Relaxed point defects in MgZn3Te4 (I-42m)

Each is one defect in a periodic cell, named by the atoms that it adds and removes. Nearby atoms may have rearranged, and its site needn't be the most stable one. Unless it was free, the lattice is the bulk crystal's, which may come from another functional.

Mg in place of one Te atom (Mg7Te23Zn18, charge +3, atomic moments summing to 0.3 μB), relaxed in r2SCAN+rVV10:
48
Lattice="3.0901 -9.2702 -6.1591 3.0901 9.2702 -6.1591 9.2702 -3.0901 6.1591" pbc="T T T"
Zn 6.227 -3.188 -9.215
Mg 6.6 0.43 -8.948
Te 4.741 -1.444 -7.758
Te 7.697 -4.692 -7.694
Te 10.911 -1.513 -7.678
Te 4.671 4.721 -7.68
Zn 6.173 -6.187 -6.181
Mg 3.088 -3.092 -6.093
Mg 9.279 -3.112 -6.114
Zn 5.906 -0.259 -5.743
Te 7.712 -7.59 -4.566
Te 4.764 -4.66 -4.558
Te 10.911 -4.679 -4.558
Te 13.867 -1.503 -4.585
Te 4.679 7.697 -4.572
Te 7.741 -1.494 -4.501
Te 10.918 1.448 -4.53
Te 4.683 1.575 -4.504
Te 7.633 4.738 -4.52
Zn 6.561 -9.494 -3.335
Zn 2.897 -5.863 -3.281
Zn 12.266 -3.039 -3.059
Zn 3.073 0.021 -3.062
Zn 9.335 -6.147 -3.045
Zn 6.192 -3.054 -3.003
Zn 9.283 0.043 -2.994
Zn 6.226 3.098 -2.994
Te 10.832 -7.742 -1.595
Te 7.813 -4.567 -1.588
Te 4.608 -1.529 -1.577
Te 1.616 1.639 -1.6
Te 10.763 4.566 -1.608
Te 10.75 -1.586 -1.536
Te 7.817 1.632 -1.539
Zn 9.262 -9.137 -0.096
Zn 3.217 -3.109 -0.089
Zn 9.268 -3.077 0.039
Mg 6.223 0.034 0.028
Mg 12.332 0.003 0.031
Zn 9.309 3.121 0.018
Mg 6.43 -5.932 0.289
Te 10.785 -4.556 1.591
Te 7.796 -1.573 1.6
Te 10.779 1.635 1.596
Zn 9.305 -6.145 3.072
Zn 6.234 -3.063 3.082
Zn 9.299 0.016 3.055
Mg 9.28 -3.078 6.024

Mg in place of one Te atom (Mg7Te23Zn18, charge -3, atomic moments summing to 0.4 μB), relaxed in r2SCAN+rVV10:
48
Lattice="3.0901 -9.2702 -6.1591 3.0901 9.2702 -6.1591 9.2702 -3.0901 6.1591" pbc="T T T"
Zn 6.13 -3.018 -9.301
Mg 6.971 0.766 -8.536
Te 7.648 -4.644 -7.787
Te 10.948 -1.597 -7.803
Te 4.567 4.733 -7.76
Te 4.776 -1.361 -7.737
Mg 8.645 2.459 -6.754
Zn 6.185 -6.161 -6.191
Mg 9.257 -3.04 -6.185
Mg 3.098 3.058 -6.154
Mg 15.361 -3.132 -6.08
Zn 12.338 -0.092 -6.122
Zn 6.041 6.145 -6.08
Zn 6.784 0.63 -5.903
Te 7.672 4.51 -4.752
Te 7.749 -7.657 -4.696
Te 4.687 -4.624 -4.69
Te 10.718 1.503 -4.739
Te 10.875 -4.664 -4.606
Te 7.666 -1.555 -4.501
Te 13.957 -1.382 -4.474
Te 4.587 1.452 -4.487
Te 4.724 7.782 -4.47
Zn 12.433 -3.068 -3.16
Zn 12.222 2.996 -3.171
Zn 9.181 6.02 -3.194
Zn 9.238 -6.139 -3.125
Zn 6.213 -3.2 -3.071
Zn 9.345 -0.052 -3.133
Zn 6.141 3.117 -3.126
Zn 3.006 -0.055 -3.034
Zn 6.52 -8.596 -2.393
Zn 3.735 -5.881 -2.411
Te 10.722 -7.777 -1.6
Te 4.527 -1.69 -1.578
Te 10.773 -1.656 -1.582
Te 7.786 1.563 -1.648
Te 10.731 4.553 -1.607
Te 7.652 -4.774 -1.515
Te 1.52 1.565 -1.545
Mg 12.393 -6.111 -0.113
Zn 9.203 -3.192 -0.082
Mg 6.181 -0.053 -0.083
Zn 9.232 3.06 -0.027
Te 7.749 -1.668 1.542
Te 10.713 -4.639 1.557
Te 10.719 1.565 1.58
Zn 9.207 -0.039 3.079

Zn in place of one Te atom (Mg6Te23Zn19, charge -2), relaxed in r2SCAN+rVV10:
48
Lattice="3.0901 -9.2702 -6.1591 3.0901 9.2702 -6.1591 9.2702 -3.0901 6.1591" pbc="T T T"
Mg 6.175 -0.045 -12.265
Zn 6.13 2.971 -9.259
Zn 6.22 -2.926 -9.238
Zn 7.246 1.354 -8.02
Te 10.847 -1.526 -7.901
Te 4.636 4.687 -7.754
Te 7.682 -4.595 -7.722
Te 4.933 -1.207 -7.676
Mg 8.967 2.384 -6.369
Mg 3.233 -2.939 -6.273
Zn 6.175 -6.108 -6.165
Mg 9.295 -2.981 -6.136
Mg 3.094 3.087 -6.111
Zn 6.101 6.166 -6.099
Zn 6.674 0.578 -5.829
Te 7.756 -7.603 -4.683
Te 13.754 -1.464 -4.708
Te 7.69 4.521 -4.726
Te 4.621 -4.661 -4.616
Te 10.895 -4.62 -4.555
Te 10.848 1.411 -4.571
Te 4.795 7.802 -4.499
Te 7.651 -1.546 -4.444
Te 4.604 1.51 -4.421
Zn 9.209 6.072 -3.179
Zn 9.258 -6.113 -3.113
Zn 12.447 -3.058 -3.059
Zn 12.327 3.059 -3.088
Zn 6.164 3.151 -3.053
Zn 6.155 -3.205 -3.021
Zn 9.307 -0.082 -3.016
Zn 3.019 -0.02 -3.009
Zn 6.324 -8.634 -2.644
Te 10.766 -7.705 -1.588
Te 4.547 -1.643 -1.56
Te 7.808 1.605 -1.579
Te 10.744 4.576 -1.598
Te 7.618 -4.804 -1.492
Te 10.759 -1.68 -1.495
Te 1.546 1.62 -1.544
Zn 9.188 -9.31 -0.128
Zn 9.171 -3.225 -0.016
Mg 6.193 -0.027 -0.043
Zn 9.267 3.102 0.036
Te 10.76 -4.624 1.571
Te 7.771 -1.632 1.568
Te 10.779 1.649 1.64
Zn 9.233 0.019 3.083

Zn in place of one Te atom (Mg6Te23Zn19, charge -4), relaxed in r2SCAN+rVV10:
48
Lattice="3.0901 -9.2702 -6.1591 3.0901 9.2702 -6.1591 9.2702 -3.0901 6.1591" pbc="T T T"
Mg 6.148 -0.003 -12.143
Zn 6.171 -2.956 -9.25
Zn 7.09 0.922 -8.41
Te 7.681 -4.64 -7.77
Te 10.906 -1.565 -7.833
Te 4.616 4.72 -7.791
Te 4.72 -1.416 -7.687
Mg 8.676 2.481 -6.779
Zn 6.207 -6.147 -6.172
Mg 9.279 -3.024 -6.172
Zn 12.273 -0.116 -6.096
Zn 6.757 0.599 -6.054
Mg 3.147 3.1 -6.139
Zn 6.068 6.103 -6.079
Te 7.752 -7.645 -4.665
Te 4.71 -4.613 -4.666
Te 10.717 1.563 -4.714
Te 7.744 4.509 -4.729
Te 10.898 -4.634 -4.58
Te 7.687 -1.513 -4.509
Te 13.921 -1.341 -4.494
Te 4.631 1.463 -4.49
Te 4.792 7.735 -4.497
Zn 9.26 -6.123 -3.114
Zn 6.256 -3.172 -3.074
Zn 12.486 -3.044 -3.11
Zn 9.347 -0.005 -3.122
Zn 12.239 3.015 -3.13
Zn 6.18 3.132 -3.122
Zn 9.199 6.042 -3.149
Zn 3.048 -0.039 -3.026
Zn 6.353 -8.668 -2.482
Zn 3.703 -5.993 -2.477
Te 10.688 -7.803 -1.591
Te 4.568 -1.679 -1.568
Te 10.805 -1.595 -1.571
Te 7.8 1.59 -1.606
Te 7.707 -4.723 -1.505
Te 1.544 1.582 -1.532
Te 10.775 4.596 -1.55
Mg 12.355 -6.159 -0.104
Zn 9.261 -3.153 -0.079
Mg 6.188 -0.032 -0.051
Zn 9.26 3.087 0.005
Te 10.734 -4.621 1.579
Te 7.778 -1.65 1.553
Te 10.759 1.595 1.607
Zn 9.228 -0.01 3.088

Zn in place of one Te atom (Mg6Te23Zn19, charge -3, atomic moments summing to 0.4 μB), relaxed in r2SCAN+rVV10:
48
Lattice="3.0901 -9.2702 -6.1591 3.0901 9.2702 -6.1591 9.2702 -3.0901 6.1591" pbc="T T T"
Mg 6.161 -0.018 -12.199
Zn 6.185 -2.924 -9.25
Zn 6.291 3.044 -9.116
Zn 7.259 1.212 -8.088
Te 10.881 -1.555 -7.861
Te 4.628 4.713 -7.77
Te 7.665 -4.61 -7.746
Te 4.81 -1.311 -7.677
Mg 8.864 2.481 -6.539
Mg 3.149 -2.993 -6.271
Zn 6.188 -6.116 -6.152
Mg 9.273 -3 -6.157
Zn 12.256 -0.047 -6.214
Mg 3.135 3.096 -6.117
Zn 6.067 6.149 -6.071
Zn 6.708 0.518 -5.915
Te 7.743 -7.624 -4.657
Te 7.711 4.532 -4.721
Te 4.657 -4.624 -4.628
Te 10.888 -4.618 -4.565
Te 13.806 -1.391 -4.628
Te 10.775 1.495 -4.632
Te 4.79 7.785 -4.49
Te 7.672 -1.553 -4.444
Te 4.63 1.486 -4.447
Zn 9.212 6.056 -3.16
Zn 9.253 -6.113 -3.113
Zn 12.459 -3.048 -3.082
Zn 9.322 -0.04 -3.055
Zn 12.279 3.05 -3.096
Zn 6.17 3.156 -3.082
Zn 6.187 -3.186 -3.012
Zn 3.034 -0.013 -3.003
Zn 6.325 -8.709 -2.579
Te 10.723 -7.744 -1.591
Te 7.799 1.608 -1.584
Te 10.757 4.593 -1.563
Te 7.676 -4.748 -1.481
Te 4.547 -1.651 -1.541
Te 10.793 -1.622 -1.532
Te 1.542 1.611 -1.524
Zn 9.237 -3.172 -0.044
Mg 6.188 -0.02 -0.032
Zn 9.259 3.102 0.03
Te 10.747 -4.614 1.591
Te 7.774 -1.639 1.568
Te 10.767 1.625 1.623
Zn 9.229 0.007 3.09

One interstitial Zn atom (Mg16Te64Zn49, charge +2), relaxed in r2SCAN+rVV10:
129
Lattice="0 -12.3602 -12.3182 -12.3602 0 -12.3182 12.3602 0 -12.3182" pbc="T T T"
Te 1.492 -10.87 -32.389
Mg 3.091 -9.282 -30.802
Te -1.497 -10.872 -29.218
Te 4.692 -10.869 -29.217
Te 1.504 -7.644 -29.222
Zn 0.159 -9.394 -27.845
Zn 3.092 -12.359 -27.739
Zn 6.173 -9.27 -27.713
Te 1.627 -4.551 -26.253
Te -4.586 -10.765 -26.241
Te 1.622 -10.773 -26.195
Te 7.781 -10.749 -26.223
Te -1.581 -7.771 -26.225
Te 4.589 -7.778 -26.222
Mg 6.19 -12.339 -24.643
Zn -3.086 -9.373 -24.634
Zn 3.132 -9.269 -24.629
Zn -3.084 -6.19 -24.643
Mg 0.147 -6.179 -24.639
Te -7.795 -10.777 -23.083
Te 10.762 -10.754 -23.056
Te -4.592 -7.769 -23.057
Te 7.786 -7.784 -23.056
Te -1.59 -4.594 -23.061
Te 4.59 -4.586 -23.062
Te 1.616 -1.594 -23.087
Te -1.586 -10.77 -23.042
Te 4.59 -10.768 -23.045
Te 1.628 -7.813 -23.028
Zn 9.277 -12.336 -21.563
Zn 6.198 -9.273 -21.563
Zn 3.13 -6.188 -21.565
Zn 6.174 -3.094 -21.564
Zn 0.01 -9.29 -21.537
Zn 3.088 -0.009 -21.548
Zn -6.342 -9.402 -21.423
Zn -3.092 -6.184 -21.433
Zn 0.155 -2.974 -21.433
Te -4.673 -10.872 -20.06
Te 1.496 -10.881 -20.06
Te 7.677 -10.875 -20.064
Te 4.702 -7.682 -20.067
Te 10.872 -7.67 -20.076
Te -7.68 -7.639 -20.059
Te -4.703 -4.67 -20.05
Te 1.508 -4.721 -20.061
Te 7.672 -4.693 -20.083
Te -1.502 -1.493 -20.066
Te 4.689 -1.495 -20.067
Te -1.475 -7.688 -20.043
Mg 3.092 -9.271 -18.485
Mg 9.282 -9.268 -18.505
Zn -6.168 -6.178 -18.452
Zn 0.001 -6.177 -18.451
Zn 6.197 -6.183 -18.513
Mg -9.268 -3.09 -18.476
Mg -3.082 -3.094 -18.455
Mg 3.091 -3.083 -18.479
Zn -6.174 0.001 -18.479
Zn 0.02 -0.002 -18.483
Zn 6.165 -0.003 -18.481
Mg -3.095 -9.267 -18.446
Te -1.49 -10.878 -16.89
Te 4.691 -10.873 -16.903
Te -4.694 -7.669 -16.883
Te 1.493 -7.676 -16.896
Te 7.661 -7.69 -16.914
Te -7.66 -4.681 -16.896
Te -1.488 -4.693 -16.889
Te 4.686 -4.723 -16.912
Te 10.887 -4.678 -16.921
Te -4.684 -1.484 -16.897
Te 1.49 -1.494 -16.896
Te 7.683 -1.497 -16.903
Zn 9.27 -6.179 -15.528
Zn 6.028 -2.977 -15.529
Zn 3.091 -12.351 -15.398
Zn -3.105 -12.34 -15.394
Zn 0 -9.27 -15.395
Zn 6.166 -9.282 -15.411
Zn -9.233 -6.175 -15.395
Zn -3.09 -6.176 -15.388
Zn 3.065 -6.179 -15.392
Zn -6.166 -3.088 -15.395
Zn -0.005 -3.093 -15.399
Zn -3.082 -0.023 -15.394
Te 1.601 -10.759 -13.906
Te -1.599 -7.782 -13.91
Te 4.558 -7.803 -13.928
Te -4.577 -4.579 -13.907
Te 1.589 -4.583 -13.909
Te 7.771 -4.588 -13.906
Te -7.772 -1.593 -13.916
Te -1.599 -1.609 -13.908
Te 4.567 -1.589 -13.883
Te 10.773 -1.589 -13.927
Mg -0.006 -12.339 -12.321
Zn -3.083 -9.26 -12.317
Zn 3.064 -9.261 -12.318
Mg -6.163 -6.184 -12.323
Mg -0.013 -6.183 -12.324
Mg 6.045 -6.177 -12.321
Zn -9.229 -3.092 -12.329
Zn -3.087 -3.1 -12.325
Zn 3.059 -3.098 -12.325
Zn 9.275 -2.977 -12.325
Mg -6.167 -0.022 -12.322
Mg -0.006 -0.024 -12.324
Te 1.589 -7.779 -10.739
Te -1.598 -4.579 -10.739
Te 4.553 -4.553 -10.717
Te -4.58 -1.614 -10.741
Te 1.602 -1.601 -10.738
Te 7.77 -1.59 -10.723
Zn -3.085 -6.183 -9.255
Zn 3.058 -6.179 -9.253
Zn -0.004 -3.089 -9.251
Zn -3.101 -0.022 -9.254
Zn -0.003 -9.27 -9.242
Zn 6.166 -3.078 -9.23
Zn 3.092 -0.009 -9.241
Te 1.491 -4.681 -7.75
Te -1.491 -1.484 -7.754
Te 4.691 -1.487 -7.741
Zn 0.001 -6.184 -6.198
Mg -3.093 -3.096 -6.196
Zn -0.005 0 -6.16
Te 1.496 -1.48 -4.583
Zn 0.011 -3.073 -3.103

One Zn vacancy (Mg16Te64Zn47, charge -2), relaxed in r2SCAN+rVV10:
127
Lattice="0 -12.3602 -12.3182 -12.3602 0 -12.3182 12.3602 0 -12.3182" pbc="T T T"
Zn 3.024 -12.297 -33.781
Te 1.377 -10.783 -32.491
Zn 0.109 -12.309 -30.856
Mg 3.013 -9.347 -30.875
Te -1.484 -10.875 -29.251
Te 4.676 -10.859 -29.227
Te 1.481 -7.671 -29.246
Zn -0.011 -9.27 -27.76
Zn -3.065 -12.344 -27.741
Zn 6.168 -9.285 -27.715
Zn 3.06 -6.197 -27.74
Te -4.578 -10.764 -26.23
Te 1.594 -10.756 -26.234
Te 7.771 -10.756 -26.222
Te -1.601 -7.781 -26.228
Te 4.576 -7.773 -26.226
Te 1.599 -4.575 -26.223
Mg -6.192 -12.342 -24.618
Zn 9.321 -9.371 -24.563
Zn -3.097 -9.266 -24.636
Zn 3.092 -9.275 -24.645
Mg -0.004 -6.179 -24.644
Mg 6.194 -6.199 -24.616
Zn 3.069 -3.069 -24.619
Mg 12.288 -12.278 -24.549
Te -7.801 -10.76 -23.052
Te -1.598 -10.764 -23.057
Te 4.586 -10.761 -23.054
Te 1.6 -7.778 -23.052
Te -1.598 -4.584 -23.053
Te 4.579 -4.576 -23.057
Te -4.592 -7.786 -23.048
Te 7.799 -7.785 -23.046
Te 1.595 -1.577 -23.048
Te 10.834 -10.658 -22.933
Zn -3.1 -12.357 -21.551
Zn 9.338 -12.31 -21.642
Zn -0.005 -9.27 -21.554
Zn 6.213 -9.271 -21.552
Zn -3.097 -6.185 -21.56
Zn -0.003 -3.059 -21.555
Zn -6.229 -9.271 -21.55
Zn 9.332 -6.253 -21.455
Zn 3.096 -6.171 -21.548
Zn 6.175 -3.087 -21.54
Te 10.993 -7.76 -20.172
Te -4.696 -10.863 -20.06
Te 1.495 -10.867 -20.061
Te 7.698 -10.872 -20.067
Te -7.695 -7.665 -20.056
Te -1.494 -7.674 -20.056
Te 4.696 -7.67 -20.06
Te -4.69 -4.692 -20.061
Te 1.491 -4.682 -20.06
Te 7.669 -4.691 -20.068
Te -1.481 -1.474 -20.059
Te 4.689 -1.486 -20.065
Mg 9.35 -9.197 -18.561
Zn 6.2 -12.339 -18.492
Mg -3.095 -9.278 -18.464
Mg 3.096 -9.262 -18.471
Zn -6.19 -6.198 -18.484
Zn 0.007 -6.178 -18.47
Zn 6.194 -6.174 -18.471
Zn 12.258 -6.229 -18.536
Mg -3.069 -3.081 -18.497
Mg 3.1 -3.08 -18.471
Mg 9.265 -3.101 -18.48
Zn 6.172 -0.002 -18.473
Te -1.49 -10.87 -16.883
Te 4.69 -10.873 -16.892
Te -4.689 -7.67 -16.882
Te 1.488 -7.675 -16.883
Te 7.688 -7.683 -16.912
Te -7.67 -4.692 -16.893
Te -1.494 -4.696 -16.888
Te 4.693 -4.689 -16.889
Te 10.871 -4.68 -16.888
Te -4.684 -1.49 -16.899
Te 1.489 -1.502 -16.886
Te 7.675 -1.491 -16.893
Zn 3.066 -12.336 -15.373
Zn -0.009 -9.268 -15.352
Zn 6.183 -9.257 -15.408
Zn -3.069 -6.204 -15.363
Zn 3.091 -6.178 -15.382
Zn 9.263 -6.174 -15.41
Zn -6.173 -3.089 -15.395
Zn 0.007 -3.101 -15.389
Zn 6.187 -3.088 -15.393
Zn 12.341 -3.079 -15.387
Zn 3.09 0.001 -15.411
Zn 9.262 -0.001 -15.378
Te 1.601 -10.749 -13.868
Te -1.599 -7.787 -13.858
Te 4.595 -7.778 -13.913
Te -4.576 -4.582 -13.897
Te 1.591 -4.591 -13.887
Te 7.784 -4.58 -13.901
Te -7.781 -1.596 -13.902
Te -1.6 -1.602 -13.906
Te 4.582 -1.594 -13.905
Te 10.773 -1.578 -13.885
Zn 3.05 -9.167 -12.262
Mg 6.172 -6.174 -12.318
Zn -3.062 -3.109 -12.301
Zn 3.096 -3.097 -12.317
Zn 9.275 -3.078 -12.321
Mg 0.01 -0.006 -12.327
Mg 6.194 -0.008 -12.316
Mg 0.081 -6.252 -12.234
Te -1.599 -4.611 -10.729
Te 4.583 -4.575 -10.732
Te -4.578 -1.603 -10.738
Te 1.596 -1.607 -10.734
Te 7.782 -1.607 -10.729
Te 1.54 -7.875 -10.629
Zn 3.032 -6.231 -9.322
Zn -0.005 -3.128 -9.235
Zn 6.176 -3.089 -9.248
Zn 3.094 -0.008 -9.244
Te 1.487 -4.705 -7.743
Te -1.493 -1.491 -7.746
Te 4.691 -1.489 -7.739
Mg 3.072 -3.102 -6.171
Zn -0.005 0 -6.155
Te 1.489 -1.487 -4.57
